Relaxed structures: Fm-3m Pt(111) on P6/mmm SrAg5(0001)

4 cells of Pt(111) on 1 of SrAg5(0001), with [1-10] along [11-20]; the film is strained by +2.4% and +2.4% in the plane and −2.8% along its normal. The learned potential PET-MAD placed the film on the substrate, for up to three pairs of terminations. DFT then relaxed up to 6 Å on each side of the interface, with the rest of the substrate held and the rest of the film rigid, and the same atoms of each slab alone.

The interface (15 Ag, 24 Pt and 3 Sr atoms), relaxed in r2SCAN+rVV10:
42
Lattice="5.6969 0 0 -2.8484 4.9336 0 0 0 38.4" pbc="T T F"
Ag 2.843 0.004 6.84
Ag 1.418 2.469 6.839
Ag 4.268 2.471 6.838
Sr 0.004 0.002 8.973
Ag 2.849 1.65 9.094
Ag 0.004 3.293 9.094
Ag 2.848 0 11.353
Ag -1.424 2.467 11.353
Ag 1.424 2.467 11.353
Sr -0.001 0.002 13.551
Ag 2.834 1.654 13.639
Ag 0.013 3.283 13.639
Ag 2.843 0.003 15.909
Ag 1.419 2.472 15.913
Ag 4.268 2.471 15.908
Sr 5.689 0.005 17.9
Ag 2.837 1.65 18.208
Ag -0.011 3.293 18.221
Pt 2.83 0.01 20.468
Pt 1.408 2.467 20.47
Pt 4.249 2.467 20.469
Pt 5.678 0.001 20.677
Pt 2.822 1.65 22.738
Pt -0.026 1.676 22.784
Pt -1.424 4.101 22.783
Pt 1.374 4.103 22.784
Pt 1.416 0.818 24.965
Pt 4.256 0.819 24.969
Pt -0.01 3.283 24.969
Pt 2.837 3.28 24.965
Pt 1.432 2.45 27.136
Pt 4.28 2.45 27.136
Pt 0.008 4.917 27.136
Pt 2.856 4.917 27.136
Pt 0.009 1.63 29.319
Pt 2.857 1.63 29.319
Pt -1.415 4.097 29.319
Pt 1.433 4.097 29.319
Pt 1.435 0.812 31.54
Pt 4.284 0.812 31.54
Pt 0.011 3.278 31.54
Pt 2.859 3.278 31.54

The slab of P6/mmm SrAg5(0001) alone (15 Ag and 3 Sr atoms), relaxed in r2SCAN+rVV10:
18
Lattice="5.6969 0 0 -2.8484 4.9336 0 0 0 25.6" pbc="T T F"
Ag 2.843 0.004 7.115
Ag 1.418 2.469 7.114
Ag 4.268 2.471 7.113
Sr 0.004 0.002 9.248
Ag 2.849 1.65 9.368
Ag 0.004 3.293 9.369
Ag 2.848 0 11.628
Ag -1.424 2.467 11.628
Ag 1.424 2.467 11.628
Sr 0 0 13.849
Ag 2.834 1.654 13.915
Ag 0.015 3.281 13.915
Ag 2.849 0.001 16.184
Ag -1.424 2.468 16.184
Ag 1.424 2.467 16.189
Sr 0 0.002 18.231
Ag 2.844 1.648 18.487
Ag 0.004 3.288 18.487

The strained slab of Fm-3m Pt(111) alone (24 Pt atoms), relaxed in r2SCAN+rVV10:
24
Lattice="5.6969 0 0 -2.8484 4.9336 0 0 0 24" pbc="T T F"
Pt 2.8 0.017 6.528
Pt 5.648 0.017 6.528
Pt 1.376 2.484 6.528
Pt 4.224 2.484 6.528
Pt -0.051 1.66 8.751
Pt 2.797 1.66 8.752
Pt -1.475 4.127 8.751
Pt 1.373 4.126 8.752
Pt 1.392 0.824 10.924
Pt 4.24 0.824 10.924
Pt -0.032 3.291 10.924
Pt 2.816 3.291 10.924
Pt 1.397 2.466 13.092
Pt 4.245 2.466 13.092
Pt -0.028 4.933 13.092
Pt 2.821 4.933 13.092
Pt -0.027 1.645 15.274
Pt 2.822 1.645 15.274
Pt -1.451 4.112 15.274
Pt 1.398 4.112 15.274
Pt 1.4 0.827 17.495
Pt 4.248 0.827 17.495
Pt -0.024 3.294 17.495
Pt 2.824 3.294 17.495

The interface (15 Ag, 24 Pt and 3 Sr atoms), relaxed in r2SCAN+rVV10:
42
Lattice="5.6969 0 0 -2.8484 4.9336 0 0 0 38.4" pbc="T T F"
Ag 2.848 1.652 6.884
Ag -0.002 3.29 6.881
Sr 0.002 0.004 7.12
Ag 1.424 2.467 9.193
Ag 4.272 2.467 9.193
Ag -0.003 4.931 9.192
Sr 0 0 11.476
Ag 2.848 1.645 11.476
Ag 0 3.289 11.476
Ag 2.84 0.001 13.745
Ag 1.415 2.47 13.74
Ag 4.265 2.47 13.745
Ag 2.831 1.65 15.987
Ag -0.013 3.292 15.996
Sr 5.682 0.005 16.416
Ag 2.831 0.009 18.254
Ag 1.41 2.468 18.254
Ag 4.25 2.469 18.254
Pt -0.014 1.62 20.5
Pt 2.836 1.645 20.512
Pt -1.46 4.125 20.501
Pt 1.432 4.125 20.501
Pt 1.405 0.828 22.739
Pt 4.252 0.826 22.739
Pt -0.021 3.293 22.726
Pt 2.827 3.291 22.739
Pt 1.413 2.465 24.926
Pt 4.264 2.464 24.927
Pt -0.01 4.929 24.927
Pt 2.839 4.93 24.929
Pt 0.003 1.633 27.096
Pt 2.852 1.633 27.096
Pt -1.421 4.1 27.096
Pt 1.428 4.1 27.096
Pt 1.429 0.813 29.278
Pt 4.277 0.813 29.278
Pt 0.005 3.28 29.278
Pt 2.853 3.28 29.278
Pt -1.417 2.462 31.499
Pt 1.431 2.462 31.499
Pt -2.842 4.928 31.499
Pt 0.007 4.928 31.499
